Relaxed point defects in Y6Ti21C26 (Fm-3m)

Each is one defect in a periodic cell, named by the atoms that it adds and removes. Nearby atoms may have rearranged, and its site needn't be the most stable one. Unless it was free, the lattice is the bulk crystal's, which may come from another functional.

One interstitial H atom (C26HTi21Y6), relaxed in r2SCAN with the lattice free:
54
Lattice="6.7296 0 -6.7296 -6.7296 -6.7296 0 0 6.7296 -6.7297" pbc="T T T"
C 4.485 2.244 -11.215
Ti 2.287 2.281 -11.178
Ti 4.447 4.441 -11.178
C 2.25 4.479 -11.215
Y 0.002 -0.004 -11.132
C 0.002 2.354 -11.105
C 4.374 6.726 -11.105
C 0.002 4.368 -9.091
C 2.36 6.726 -9.091
Ti 0.002 -2.232 -8.961
Ti -2.226 -0.004 -8.961
Ti 2.231 -0.004 -8.961
Ti 0.002 2.225 -8.961
C 2.25 2.244 -8.98
Ti 4.447 2.281 -9.018
Ti 2.287 4.441 -9.018
C 4.485 4.479 -8.98
C 0.002 -0.004 -8.867
Y 0.002 -4.403 -6.733
Ti -2.226 -2.232 -6.733
Ti 2.231 -2.232 -6.733
C 0.002 -2.138 -6.733
Y -4.397 -0.004 -6.733
C -2.131 -0.004 -6.733
Ti 0.002 -0.004 -6.733
C 2.136 -0.004 -6.733
Y 4.402 -0.004 -6.733
C 0.002 2.13 -6.733
Ti -2.226 2.225 -6.733
Ti 2.231 2.225 -6.733
C -4.369 2.354 -6.733
C 4.374 2.354 -6.733
C -2.355 4.368 -6.733
Y 0.002 4.396 -6.733
C 2.36 4.368 -6.733
H 0.002 6.726 -6.733
C 0.002 -0.004 -4.599
C -4.48 -4.486 -4.486
C -2.245 -2.251 -4.486
Ti 0.002 -2.232 -4.505
Ti -2.226 -0.004 -4.505
Ti 2.231 -0.004 -4.505
Ti 0.002 2.225 -4.505
Ti -2.282 -4.449 -4.448
Ti -4.442 -2.289 -4.448
C -4.369 -0.004 -4.375
C 0.002 4.368 -4.375
C -2.355 -0.004 -2.361
C 0.002 2.354 -2.361
C -2.245 -4.486 -2.251
Ti -4.442 -4.449 -2.288
C -4.48 -2.251 -2.251
Ti -2.282 -2.289 -2.288
Y 0.002 -0.004 -2.333
